Relaxed structures from a DFT study of these cases:
- the reaction Mg(OiPr)* + Cl* + iPrOH(g) → Mg(OiPr)2* + HCl(g) at a top Mg atom (originally bonded to 5 Cl) on MgCl2(10-14)
- the reaction Mg(OiPr)2* → Mg vacancy + Mg(OiPr)2(g) at a top Mg atom (originally bonded to 5 Cl) on MgCl2(10-14)
- the reaction Mg* + 2 Cl* → Mg vacancy + MgCl2(g) at a top Mg atom (originally bonded to 5 Cl) on MgCl2(10-14)
- the reaction Mg* + 2 Cl* + 2 iPrOH(g) → Mg vacancy + Mg(OiPr)2(g) + 2 HCl(g) at a top Mg atom (originally bonded to 5 Cl) on MgCl2(10-14)
- the etch reaction MgCl2(s) + 2 iPrOH(g) → Mg(OiPr)2(g) + 2 HCl(g) of bulk MgCl2 (R-3m)
- a top Mg atom (originally bonded to 5 Cl) carrying 1 OiPr (the surface has 1 Cl fewer) on MgCl2(10-14)
- a top Mg atom (originally bonded to 5 Cl) carrying 2 OiPr (the surface has 2 Cl fewer) on MgCl2(10-14)

They can include metastable forms and reference structures, such as a clean host or a free molecule. Learned potentials proposed many of the starting structures, and made any amorphous part.

A slab (C6Cl46H14Mg24O2), relaxed in r2SCAN+rVV10 with the first 18 atoms held:
92
Lattice="13.0282 0 0 -5.1109 11.9838 0 0 0 27.5" pbc="T T F"
Cl 9.892 1.832 6.002
Cl 6.869 3.83 6.003
Cl 3.846 5.826 6.003
Cl 0.823 7.823 6.002
Cl -2.2 9.82 6
Cl 7.805 11.818 6
Cl 5.068 1.102 6.438
Cl 2.045 3.099 6.439
Cl -0.978 5.096 6.438
Cl 9.027 7.093 6.437
Cl 6.004 9.091 6.437
Cl 2.981 11.088 6.437
Mg 7.574 1.609 6.532
Mg 4.551 3.606 6.533
Mg 1.528 5.603 6.533
Mg -1.496 7.6 6.531
Mg 8.51 9.597 6.531
Mg 5.486 11.595 6.531
Mg 4.952 0.939 8.909
Cl 7.436 1.396 8.948
Mg 1.905 2.928 8.945
Mg -1.081 4.902 8.943
Mg 8.927 6.93 8.916
Cl 3.449 8.502 8.933
Mg 5.906 8.94 8.907
Cl 0.427 10.499 8.95
Mg 2.877 10.934 8.904
Cl 2.492 0.521 9.011
Cl 4.384 3.389 8.958
Cl 9.495 4.5 8.972
Cl 1.378 5.382 8.967
Cl 6.469 6.516 8.951
Cl -1.635 7.365 8.963
Cl 8.374 9.384 8.958
Cl 5.351 11.382 8.955
Cl -0.519 2.506 9.061
Cl 4.943 0.862 11.39
Cl 6.924 3.97 11.388
Cl 3.931 5.953 11.41
Cl 8.854 6.829 11.427
Cl 0.895 7.957 11.412
Mg 3.364 8.397 11.419
Cl 5.824 8.838 11.426
Cl -2.088 9.96 11.448
Cl 2.831 10.822 11.411
Mg 2.464 0.435 11.534
Cl 9.969 1.939 11.462
Cl 1.846 2.849 11.511
Mg 9.407 4.386 11.469
Cl -1.17 4.818 11.512
Mg 6.409 6.418 11.452
Mg 0.37 10.431 11.46
Cl 7.893 11.926 11.543
Mg -0.601 2.382 11.713
O 12.099 1.964 13.699
Mg 6.784 3.69 13.792
Mg 3.826 5.776 13.826
Mg 0.741 7.806 13.828
Cl 2.671 0.342 13.937
Mg 9.966 1.737 13.894
Cl 9.224 4.262 13.94
Cl 6.291 6.261 13.937
Cl 3.274 8.261 13.897
Mg -2.239 9.897 13.874
Cl 0.35 10.26 13.947
Mg 7.269 11.867 13.919
Cl 7.536 1.478 14.215
H 0.777 2.907 14.402
Cl 4.481 3.552 14.414
Cl 1.508 5.607 14.407
Cl -1.579 7.641 14.434
Cl 8.442 9.805 14.422
O 10.569 0.013 14.611
H -1.168 4.479 14.682
C -0.177 2.554 14.807
H 5.672 9.343 14.98
H 3.733 10.944 14.991
C -0.931 3.713 15.417
H 0.695 0.661 15.531
C 4.67 11.195 15.502
C 0.104 1.515 15.887
H 11.166 3.366 15.88
C 5.399 9.917 15.865
H -0.331 4.175 16.202
H 12.207 1.169 16.352
H 6.31 10.141 16.425
H 8.964 0.949 16.526
H 4.764 9.285 16.491
H 0.73 1.959 16.663
C 9.457 0.004 16.761
H 10.368 0.207 17.33
H 3.668 11.421 17.404

A slab (C6Cl46H14Mg24O2), relaxed in r2SCAN+rVV10 with the first 18 atoms held:
92
Lattice="13.0282 0 0 -5.1109 11.9838 0 0 0 27.5" pbc="T T F"
Cl 9.892 1.832 6.002
Cl 6.869 3.83 6.003
Cl 3.846 5.826 6.003
Cl 0.823 7.823 6.002
Cl -2.2 9.82 6
Cl 7.805 11.818 6
Cl 5.068 1.102 6.438
Cl 2.045 3.099 6.439
Cl -0.978 5.096 6.438
Cl 9.027 7.093 6.437
Cl 6.004 9.091 6.437
Cl 2.981 11.088 6.437
Mg 7.574 1.609 6.532
Mg 4.551 3.606 6.533
Mg 1.528 5.603 6.533
Mg -1.496 7.6 6.531
Mg 8.51 9.597 6.531
Mg 5.486 11.595 6.531
Mg 4.956 0.946 8.917
Mg 1.906 2.928 8.944
Mg -1.08 4.9 8.945
Cl 6.463 6.511 8.949
Mg 8.923 6.923 8.908
Cl 3.441 8.508 8.933
Mg 5.902 8.935 8.904
Cl 8.369 9.388 8.947
Mg 2.88 10.939 8.907
Cl 2.499 0.515 8.972
Cl 7.431 1.4 8.959
Cl 4.389 3.385 8.964
Cl 9.503 4.495 9.01
Cl 1.384 5.379 8.967
Cl -1.629 7.362 8.957
Cl 0.43 10.507 8.951
Cl 5.344 11.386 8.955
Cl -0.518 2.505 9.061
Cl 4.893 0.839 11.428
Cl 6.953 3.987 11.448
Cl 3.942 5.944 11.412
Cl 8.856 6.885 11.389
Cl 0.908 7.951 11.411
Mg 3.377 8.388 11.418
Cl 5.817 8.849 11.41
Cl -2.091 9.926 11.388
Cl 2.818 10.824 11.426
Mg 2.428 0.389 11.469
Cl 9.958 1.955 11.542
Cl 1.864 2.814 11.512
Mg 9.435 4.436 11.533
Cl -1.13 4.815 11.511
Mg 6.423 6.433 11.46
Mg 0.362 10.413 11.452
Cl 7.874 11.931 11.462
Mg -0.601 2.381 11.713
O 12.171 1.915 13.699
Mg 3.863 5.744 13.828
Mg 0.785 7.786 13.827
Mg -2.294 9.688 13.792
Cl 2.386 0.173 13.941
Mg 10.147 1.357 13.917
Mg 6.955 3.823 13.874
Cl 9.269 4.589 13.936
Cl 6.274 6.347 13.947
Cl 3.289 8.253 13.897
Cl 0.265 10.243 13.937
Mg 7.688 11.847 13.894
Cl 8.405 9.511 14.216
Cl 7.791 1.628 14.421
Cl 4.621 3.546 14.435
H -0.66 3.854 14.401
Cl 1.54 5.588 14.409
Cl -1.517 7.515 14.414
O 5.865 11.727 14.611
H 1.55 2.685 14.678
C -0.609 2.839 14.807
H 5.571 9.727 14.991
H 3.339 10.883 14.98
C 0.754 2.601 15.415
H 10.338 2.896 15.534
C 5.435 10.688 15.502
H 0.802 1.608 15.876
C 11.356 2.689 15.889
C 3.974 10.858 15.865
H 0.945 3.334 16.2
H 11.401 1.703 16.354
H 3.823 11.785 16.425
H 3.642 10.027 16.492
H 7.354 10.616 16.526
H 11.519 3.439 16.664
C 6.291 10.7 16.761
H 6.122 11.619 17.33
H 6.035 9.855 17.405

A slab (C6Cl46H14Mg24O2), relaxed in r2SCAN+rVV10 with the first 18 atoms held:
92
Lattice="13.0282 0 0 -5.1109 11.9838 0 0 0 27.5" pbc="T T F"
Cl 9.892 1.832 6.002
Cl 6.869 3.83 6.003
Cl 3.846 5.826 6.003
Cl 0.823 7.823 6.002
Cl -2.2 9.82 6
Cl 7.805 11.818 6
Cl 5.068 1.102 6.438
Cl 2.045 3.099 6.439
Cl -0.978 5.096 6.438
Cl 9.027 7.093 6.437
Cl 6.004 9.091 6.437
Cl 2.981 11.088 6.437
Mg 7.574 1.609 6.532
Mg 4.551 3.606 6.533
Mg 1.528 5.603 6.533
Mg -1.496 7.6 6.531
Mg 8.51 9.597 6.531
Mg 5.486 11.595 6.531
Mg 4.95 0.943 8.914
Mg 1.904 2.928 8.945
Mg -1.077 4.899 8.941
Mg 8.927 6.926 8.913
Cl 3.447 8.505 8.931
Mg 5.905 8.936 8.907
Cl 0.425 10.505 8.944
Mg 2.878 10.938 8.905
Cl 2.488 0.517 8.994
Cl 7.431 1.399 8.953
Cl 4.386 3.387 8.961
Cl 9.501 4.497 8.979
Cl 1.384 5.383 8.965
Cl 6.469 6.511 8.952
Cl -1.632 7.363 8.959
Cl 8.372 9.385 8.955
Cl 5.349 11.383 8.955
Cl -0.516 2.506 9.063
Cl 4.909 0.85 11.41
Cl 6.943 3.967 11.419
Cl 3.94 5.95 11.419
Cl 8.859 6.841 11.414
Cl 0.898 7.961 11.4
Mg 3.369 8.397 11.413
Cl 5.824 8.837 11.419
Cl -2.097 9.939 11.411
Mg 0.36 10.424 11.448
Cl 2.82 10.827 11.412
Mg 2.43 0.406 11.503
Cl 9.972 1.942 11.484
Cl 1.86 2.836 11.508
Mg 9.427 4.394 11.478
Cl -1.146 4.823 11.505
Mg 6.418 6.418 11.456
Cl 7.861 11.946 11.543
Mg -0.593 2.397 11.734
O 12.132 1.992 13.732
Mg 6.876 3.732 13.832
Mg 3.847 5.774 13.834
Mg 0.754 7.817 13.816
Mg -2.268 9.797 13.832
Cl 2.495 0.244 13.931
Mg 10.055 1.626 13.913
Cl 9.299 4.347 13.922
Cl 6.306 6.286 13.945
Cl 3.272 8.276 13.884
Cl 0.3 10.264 13.937
Mg 7.479 11.897 13.966
Cl 7.65 1.52 14.33
Cl 4.55 3.554 14.421
H -0.644 3.92 14.439
Cl 1.521 5.637 14.415
Cl -1.556 7.576 14.404
Cl 8.439 9.684 14.374
H 1.58 2.739 14.539
O 5.646 11.922 14.648
C -0.564 2.902 14.831
H 5.772 9.223 14.884
H 3.895 10.881 14.918
C 0.839 2.65 15.33
C 4.821 11.082 15.473
H 0.916 1.649 15.769
H 10.45 2.923 15.751
C 5.5 9.765 15.787
C 11.502 2.742 16.001
H 1.093 3.367 16.111
H 4.829 9.133 16.372
H 6.405 9.933 16.374
H 11.597 1.758 16.459
H 9.106 0.78 16.59
H -1.294 3.497 16.754
C 4.464 11.795 16.77
H 3.758 11.193 17.344
H 5.358 11.941 17.382

A slab (C6Cl46H14Mg24O2), relaxed in r2SCAN+rVV10 with the first 18 atoms held:
92
Lattice="13.0282 0 0 -5.1109 11.9838 0 0 0 27.5" pbc="T T F"
Cl 9.892 1.832 6.002
Cl 6.869 3.83 6.003
Cl 3.846 5.826 6.003
Cl 0.823 7.823 6.002
Cl -2.2 9.82 6
Cl 7.805 11.818 6
Cl 5.068 1.102 6.438
Cl 2.045 3.099 6.439
Cl -0.978 5.096 6.438
Cl 9.027 7.093 6.437
Cl 6.004 9.091 6.437
Cl 2.981 11.088 6.437
Mg 7.574 1.609 6.532
Mg 4.551 3.606 6.533
Mg 1.528 5.603 6.533
Mg -1.496 7.6 6.531
Mg 8.51 9.597 6.531
Mg 5.486 11.595 6.531
Mg 4.956 0.945 8.909
Mg 1.901 2.935 8.944
Mg -1.072 4.902 8.934
Mg 8.922 6.93 8.911
Mg 5.901 8.922 8.915
Cl 8.369 9.384 8.95
Cl 0.415 10.498 8.932
Mg 2.875 10.932 8.907
Cl 2.497 0.518 8.962
Cl 7.425 1.397 8.955
Cl -0.52 2.511 9.049
Cl 4.388 3.385 8.969
Cl 9.499 4.506 8.968
Cl 1.391 5.385 8.965
Cl 6.474 6.496 8.989
Cl -1.629 7.363 8.958
Cl 3.446 8.507 8.962
Cl 5.341 11.379 8.954
Mg 2.425 0.396 11.448
Cl 4.893 0.819 11.42
Cl 8.876 6.855 11.413
Cl 0.93 7.937 11.414
Cl 5.85 8.85 11.421
Cl -2.131 9.914 11.388
Mg 0.335 10.375 11.422
Cl 2.784 10.843 11.418
Cl 7.866 11.956 11.437
Cl 9.938 1.973 11.451
Cl 1.845 2.82 11.508
Cl 6.971 3.945 11.512
Mg 9.433 4.425 11.456
Cl -1.129 4.821 11.492
Cl 3.958 5.985 11.461
Mg 6.436 6.416 11.523
Mg 3.407 8.434 11.468
Mg -0.627 2.395 11.737
O 12.085 1.936 13.752
Mg 0.773 7.779 13.826
Mg -2.352 9.704 13.803
Mg 7.595 11.888 13.827
Cl 2.406 0.197 13.888
Mg 9.85 1.775 13.878
Mg 7.008 3.56 13.946
Cl 9.401 4.375 13.895
Mg 3.925 5.858 13.88
Cl 3.296 8.336 13.947
Cl 0.226 10.208 13.909
Cl 6.364 6.327 13.987
Cl 5.295 11.45 14.272
Cl 4.602 3.61 14.354
Cl 1.58 5.628 14.446
Cl -1.563 7.511 14.371
Cl 8.371 9.655 14.44
O 7.957 1.935 14.545
H 1.534 2.725 14.545
H -0.724 3.854 14.513
H 5.414 1.004 14.749
C -0.61 2.823 14.867
H 2.555 11.902 14.867
C 0.807 2.606 15.345
C 7.483 0.865 15.39
C 6 0.983 15.668
H 0.92 1.606 15.778
H 10.415 2.81 15.806
C 11.465 2.581 16.029
H 1.049 3.329 16.125
H 5.784 1.888 16.242
H 5.664 0.127 16.254
H 11.54 1.551 16.387
H 9.318 0.691 16.546
C 8.254 0.863 16.702
H -1.311 3.245 16.857
H 8.119 1.82 17.215
H 7.89 0.069 17.356

A molecule (C6H14MgO2), relaxed in r2SCAN+rVV10:
23
C6H14MgO2
Mg 0.015 0.009 -0.034
O 1.173 -1.279 0.278
C 2.196 -2.174 0.572
C 2.496 -2.166 2.066
C 3.441 -1.844 -0.242
H 1.869 -3.19 0.297
H 1.595 -2.404 2.635
H 2.843 -1.175 2.369
H 3.268 -2.895 2.322
H 3.805 -0.848 0.024
H 3.21 -1.852 -1.308
H 4.241 -2.564 -0.056
O -1.142 1.297 -0.35
C -2.174 2.183 -0.637
C -3.34 1.969 0.32
C -2.616 2.032 -2.087
H -1.807 3.213 -0.499
H -3.741 0.959 0.195
H -3.009 2.081 1.353
H -4.145 2.684 0.135
H -1.77 2.185 -2.759
H -3.396 2.753 -2.344
H -3.01 1.026 -2.252
